Relaxed surfaces of PdAu (R-3m)

Miller indices refer to the conventional cell with roughly a = 2.9 Å, c = 13.8 Å. A slab's termination, or an adsorbate's site, needn't be the most stable one. Unless it was free, the lattice is the bulk crystal's, which may come from another functional.

A (01-12) slab with H added as an adsorbate (Au8HPd8), relaxed in RPBE with the first 8 atoms held:
17
Lattice="2.9036 4.9699 0 -2.9036 4.9699 0 0 0 21.3816" pbc="T T F"
Au 0 1.646 5.821
Au 0 6.616 5.821
Pd -1.452 4.11 5.947
Pd 1.452 4.11 5.947
Pd 0 3.264 8.273
Au -1.452 5.764 8.25
Au 1.452 5.764 8.25
Pd 0 8.234 8.273
Au 0.002 4.905 10.626
Pd -1.452 7.401 10.601
Pd 1.452 7.409 10.616
Au -0.002 9.875 10.626
Pd -0.016 1.58 12.946
Pd 0.016 6.55 12.946
Au 1.452 4.036 13.037
Au -1.452 4.012 13.068
H -1.452 5.869 13.681

A (01-12) slab with H added as an adsorbate (Au8HPd8), relaxed in RPBE with the first 8 atoms held:
17
Lattice="2.9036 4.9699 0 -2.9036 4.9699 0 0 0 21.3816" pbc="T T F"
Au 0 1.646 5.821
Au 0 6.616 5.821
Pd -1.452 4.11 5.947
Pd 1.452 4.11 5.947
Pd 0 3.264 8.273
Au -1.452 5.764 8.25
Au 1.452 5.764 8.25
Pd 0 8.234 8.273
Au -0.006 4.909 10.632
Pd -1.452 7.41 10.598
Pd 1.452 7.406 10.595
Au 0.006 9.879 10.632
Pd 0.016 1.608 12.95
Pd -0.016 6.578 12.95
Au 1.452 4.077 13.036
Au -1.452 4.106 13.084
H 1.452 7.204 13.708

A (01-12) slab with H added as an adsorbate (Au8HPd8), relaxed in RPBE with the first 8 atoms held:
17
Lattice="2.9036 4.9699 0 -2.9036 4.9699 0 0 0 21.3816" pbc="T T F"
Au 0 1.646 5.821
Au 0 6.616 5.821
Pd -1.452 4.11 5.947
Pd 1.452 4.11 5.947
Pd 0 3.264 8.273
Au -1.452 5.764 8.25
Au 1.452 5.764 8.25
Pd 0 8.234 8.273
Au 0 4.903 10.634
Pd -1.452 7.406 10.609
Pd 1.452 7.406 10.609
Au 0 9.884 10.627
Pd 0 6.598 12.913
Pd 0 1.632 12.969
Au -1.454 4.091 13.069
Au 1.454 4.091 13.069
H 0 1.592 14.511

A (01-12) slab with O added as an adsorbate (Au8OPd8), relaxed in RPBE with the first 8 atoms held:
17
Lattice="2.9036 4.9699 0 -2.9036 4.9699 0 0 0 21.3816" pbc="T T F"
Au 0 1.646 5.821
Au 0 6.616 5.821
Pd -1.452 4.11 5.947
Pd 1.452 4.11 5.947
Pd 0 3.264 8.273
Au -1.452 5.764 8.25
Au 1.452 5.764 8.25
Pd 0 8.234 8.273
Au 0.007 4.899 10.612
Pd 1.452 7.393 10.587
Au -0.006 9.869 10.612
Pd -1.451 7.39 10.682
Pd 0.024 1.558 12.969
Au -1.451 4.037 12.971
Pd -0.022 6.528 12.968
Au 1.453 3.911 13.102
O 1.452 5.797 14.133

A (01-12) slab with O added as an adsorbate (Au8OPd8), relaxed in RPBE with the first 8 atoms held:
17
Lattice="2.9036 4.9699 0 -2.9036 4.9699 0 0 0 21.3816" pbc="T T F"
Au 0 1.646 5.821
Au 0 6.616 5.821
Pd -1.452 4.11 5.947
Pd 1.452 4.11 5.947
Pd 0 3.264 8.273
Au -1.452 5.764 8.25
Au 1.452 5.764 8.25
Pd 0 8.234 8.273
Au 0.009 4.899 10.631
Pd -1.452 7.4 10.588
Pd 1.452 7.375 10.609
Au -0.009 9.869 10.631
Pd -0.029 1.633 12.972
Au -1.452 4.074 12.998
Pd 0.029 6.603 12.973
Au 1.452 4.225 13.155
O -1.452 7.265 14.165
